Relaxed structures: P63mc BeO(11-20) on R-3m Cs2O(0001)

3 cells of BeO(11-20) on 4 of Cs2O(0001), with [0001] along [1-210]; the film is strained by +3.0% and −4.9% in the plane and +0.4% along its normal. The learned potential PET-MAD placed the film on the substrate, for up to three pairs of terminations. DFT then relaxed up to 6 Å on each side of the interface, with the rest of the substrate held and the rest of the film rigid, and the same atoms of each slab alone.

The interface (72 Be, 24 Cs and 84 O atoms), relaxed in r2SCAN+rVV10:
180
Lattice="4.1547 0 0 0 14.3922 0 0 0 48" pbc="T T F"
Cs 0.005 0.002 7.187
Cs 2.083 3.6 7.187
Cs 0.005 7.198 7.187
Cs 2.083 10.796 7.187
O 4.153 2.414 8.738
O 2.076 6.012 8.738
O 4.153 9.61 8.738
O 2.076 13.208 8.738
Cs 2.085 1.201 10.205
Cs 0.007 4.799 10.205
Cs 2.085 8.397 10.205
Cs 0.007 11.995 10.205
Cs 0 2.399 13.52
Cs 2.077 5.997 13.52
Cs 0 9.595 13.52
Cs 2.077 13.193 13.52
O 2.077 1.199 15.037
O 0 4.797 15.037
O 2.077 8.395 15.037
O 0 11.993 15.037
Cs 0 0 16.553
Cs 2.077 3.598 16.553
Cs 0 7.196 16.553
Cs 2.077 10.794 16.553
Cs 2.123 1.187 19.822
Cs 0.033 4.845 19.831
Cs 2.112 8.463 19.893
Cs 0.049 12 19.883
O 0.052 0 21.323
O 2.118 3.611 21.277
O 0.033 7.262 21.384
O 2.127 10.845 21.422
Cs 0.064 2.425 22.792
Cs 2.11 6.021 22.833
Cs 0.045 9.654 22.929
Cs 2.148 13.249 22.884
O 2.219 1.954 26.061
O 0.143 3.508 26.07
O 2.223 6.748 26.077
O 0.145 8.297 26.071
O 2.218 11.541 26.061
O 0.14 13.097 26.063
Be 3.71 2.094 26.236
Be 1.634 3.364 26.239
Be 3.714 6.889 26.246
Be 1.637 8.159 26.243
Be 3.711 11.685 26.228
Be 1.632 12.955 26.231
Be 1.727 1.11 27.331
Be 3.806 4.344 27.341
Be 1.729 5.908 27.345
Be 3.806 9.142 27.339
Be 1.728 10.706 27.334
Be 3.804 13.938 27.332
O 0.121 1.124 27.371
O 2.2 4.332 27.376
O 0.124 5.92 27.38
O 2.201 9.129 27.376
O 0.122 10.718 27.371
O 2.198 13.926 27.369
O 2.197 1.932 28.736
O 0.121 3.522 28.74
O 2.199 6.731 28.743
O 0.121 8.32 28.741
O 2.197 11.529 28.737
O 0.119 13.118 28.736
Be 3.803 1.931 28.752
Be 1.726 3.522 28.754
Be 3.804 6.73 28.757
Be 1.726 8.322 28.756
Be 3.803 11.527 28.75
Be 1.725 13.12 28.75
O 0.122 1.118 30.087
Be 1.728 1.127 30.082
O 2.199 4.337 30.088
Be 3.805 4.327 30.084
O 0.122 5.915 30.09
Be 1.728 5.925 30.085
O 2.199 9.136 30.088
Be 3.805 9.127 30.084
O 0.122 10.714 30.087
Be 1.728 10.724 30.082
O 2.199 13.932 30.086
Be 3.805 13.922 30.082
O 2.199 1.938 31.435
Be 3.804 1.93 31.435
O 0.121 3.518 31.435
Be 1.726 3.526 31.435
O 2.199 6.736 31.435
Be 3.804 6.727 31.435
O 0.121 8.316 31.435
Be 1.726 8.324 31.435
O 2.199 11.533 31.435
Be 3.804 11.525 31.435
O 0.121 13.113 31.435
Be 1.726 13.121 31.435
O 0.121 1.119 32.785
Be 1.726 1.128 32.785
O 2.199 4.337 32.785
Be 3.804 4.329 32.785
O 0.121 5.917 32.785
Be 1.726 5.925 32.785
O 2.199 9.134 32.785
Be 3.804 9.126 32.785
O 0.121 10.714 32.785
Be 1.726 10.723 32.785
O 2.199 13.932 32.785
Be 3.804 13.923 32.785
O 2.199 1.938 34.135
Be 3.804 1.93 34.135
O 0.121 3.518 34.135
Be 1.726 3.526 34.135
O 2.199 6.736 34.135
Be 3.804 6.727 34.135
O 0.121 8.316 34.135
Be 1.726 8.324 34.135
O 2.199 11.533 34.135
Be 3.804 11.525 34.135
O 0.121 13.113 34.135
Be 1.726 13.121 34.135
O 0.121 1.119 35.484
Be 1.726 1.128 35.485
O 2.199 4.337 35.485
Be 3.804 4.329 35.484
O 0.121 5.917 35.484
Be 1.726 5.925 35.485
O 2.199 9.134 35.485
Be 3.804 9.126 35.484
O 0.121 10.714 35.484
Be 1.726 10.723 35.485
O 2.199 13.932 35.485
Be 3.804 13.923 35.484
O 2.199 1.938 36.834
Be 3.804 1.93 36.834
O 0.121 3.518 36.834
Be 1.726 3.526 36.834
O 2.199 6.736 36.834
Be 3.804 6.727 36.834
O 0.121 8.316 36.834
Be 1.726 8.324 36.834
O 2.199 11.533 36.834
Be 3.804 11.525 36.834
O 0.121 13.113 36.834
Be 1.726 13.121 36.834
O 0.12 1.124 38.178
Be 1.723 1.124 38.161
O 2.197 4.333 38.177
Be 3.8 4.334 38.16
O 0.12 5.921 38.178
Be 1.723 5.921 38.161
O 2.197 9.13 38.177
Be 3.8 9.131 38.16
O 0.12 10.719 38.178
Be 1.723 10.719 38.161
O 2.197 13.928 38.177
Be 3.8 13.928 38.16
O 2.2 1.934 39.536
O 0.122 3.524 39.535
O 2.2 6.731 39.536
O 0.122 8.321 39.535
O 2.2 11.529 39.536
O 0.122 13.119 39.535
Be 3.803 1.948 39.57
Be 1.726 3.51 39.571
Be 3.803 6.745 39.57
Be 1.726 8.307 39.571
Be 3.803 11.543 39.57
Be 1.726 13.105 39.571
Be 1.633 0.958 40.661
Be 3.709 4.501 40.66
Be 1.633 5.755 40.661
Be 3.709 9.299 40.66
Be 1.633 10.553 40.661
Be 3.709 14.096 40.66
O 0.144 1.111 40.847
O 2.221 4.346 40.848
O 0.144 5.909 40.847
O 2.221 9.143 40.848
O 0.144 10.706 40.847
O 2.221 13.94 40.848

The strained slab of P63mc BeO(11-20) alone (72 Be and 72 O atoms), relaxed in r2SCAN+rVV10:
144
Lattice="4.1547 0 0 0 14.3922 0 0 0 28" pbc="T T F"
O 2.23 1.96 6.604
O 0.153 3.515 6.604
O 2.23 6.758 6.604
O 0.153 8.313 6.604
O 2.23 11.555 6.604
O 0.153 13.11 6.604
Be 3.719 2.108 6.781
Be 1.642 3.368 6.781
Be 3.719 6.906 6.781
Be 1.642 8.165 6.781
Be 3.719 11.703 6.781
Be 1.642 12.963 6.781
O 0.132 1.135 7.913
Be 1.738 1.121 7.875
O 2.209 4.341 7.913
Be 3.815 4.355 7.875
O 0.132 5.932 7.913
Be 1.737 5.918 7.875
O 2.209 9.138 7.913
Be 3.815 9.152 7.875
O 0.132 10.73 7.913
Be 1.738 10.716 7.874
O 2.209 13.936 7.913
Be 3.815 13.95 7.875
O 2.207 1.943 9.278
Be 3.813 1.942 9.292
O 0.13 3.533 9.277
Be 1.735 3.534 9.293
O 2.207 6.74 9.277
Be 3.813 6.739 9.293
O 0.129 8.33 9.277
Be 1.735 8.331 9.293
O 2.207 11.537 9.277
Be 3.813 11.537 9.293
O 0.129 13.128 9.277
Be 1.735 13.128 9.293
O 0.131 1.128 10.626
Be 1.737 1.138 10.621
O 2.208 4.348 10.626
Be 3.814 4.338 10.621
O 0.131 5.925 10.626
Be 1.737 5.935 10.621
O 2.208 9.145 10.626
Be 3.814 9.135 10.621
O 0.131 10.723 10.626
Be 1.737 10.733 10.621
O 2.208 13.942 10.626
Be 3.814 13.933 10.621
O 2.208 1.948 11.971
Be 3.814 1.94 11.971
O 0.131 3.528 11.971
Be 1.736 3.536 11.971
O 2.208 6.745 11.971
Be 3.814 6.737 11.971
O 0.131 8.325 11.971
Be 1.736 8.334 11.971
O 2.208 11.543 11.971
Be 3.814 11.534 11.971
O 0.131 13.123 11.971
Be 1.736 13.131 11.971
O 0.131 1.129 13.321
Be 1.736 1.137 13.321
O 2.208 4.347 13.321
Be 3.814 4.338 13.321
O 0.131 5.927 13.321
Be 1.736 5.935 13.321
O 2.208 9.144 13.321
Be 3.814 9.136 13.321
O 0.131 10.724 13.321
Be 1.736 10.732 13.321
O 2.208 13.941 13.321
Be 3.814 13.933 13.321
O 2.208 1.948 14.671
Be 3.814 1.94 14.671
O 0.131 3.528 14.671
Be 1.736 3.536 14.671
O 2.208 6.745 14.671
Be 3.814 6.737 14.671
O 0.131 8.325 14.671
Be 1.736 8.334 14.671
O 2.208 11.543 14.671
Be 3.814 11.534 14.671
O 0.131 13.123 14.671
Be 1.736 13.131 14.671
O 0.131 1.129 16.021
Be 1.736 1.137 16.021
O 2.208 4.347 16.021
Be 3.814 4.338 16.021
O 0.131 5.927 16.021
Be 1.736 5.935 16.021
O 2.208 9.144 16.021
Be 3.814 9.136 16.021
O 0.131 10.724 16.021
Be 1.736 10.732 16.021
O 2.208 13.941 16.021
Be 3.814 13.933 16.021
O 2.208 1.948 17.371
Be 3.814 1.94 17.371
O 0.131 3.528 17.371
Be 1.736 3.536 17.371
O 2.208 6.745 17.371
Be 3.814 6.737 17.371
O 0.131 8.325 17.371
Be 1.736 8.334 17.371
O 2.208 11.543 17.371
Be 3.814 11.534 17.371
O 0.131 13.123 17.371
Be 1.736 13.131 17.371
O 0.129 1.133 18.714
Be 1.732 1.134 18.697
O 2.207 4.343 18.714
Be 3.81 4.343 18.697
O 0.129 5.931 18.714
Be 1.732 5.931 18.697
O 2.207 9.14 18.714
Be 3.81 9.141 18.697
O 0.129 10.728 18.714
Be 1.732 10.728 18.697
O 2.207 13.937 18.714
Be 3.81 13.938 18.697
O 2.21 1.944 20.072
Be 3.813 1.958 20.107
O 0.132 3.534 20.072
Be 1.735 3.52 20.107
O 2.21 6.741 20.072
Be 3.813 6.755 20.107
O 0.132 8.331 20.072
Be 1.735 8.317 20.107
O 2.21 11.538 20.072
Be 3.813 11.553 20.107
O 0.132 13.128 20.072
Be 1.735 13.114 20.107
Be 1.642 0.967 21.198
Be 3.719 4.511 21.196
Be 1.642 5.765 21.198
Be 3.719 9.308 21.196
Be 1.642 10.562 21.198
Be 3.719 14.106 21.196
O 0.153 1.121 21.384
O 2.231 4.355 21.384
O 0.153 5.918 21.384
O 2.231 9.153 21.384
O 0.153 10.716 21.384
O 2.231 13.95 21.384
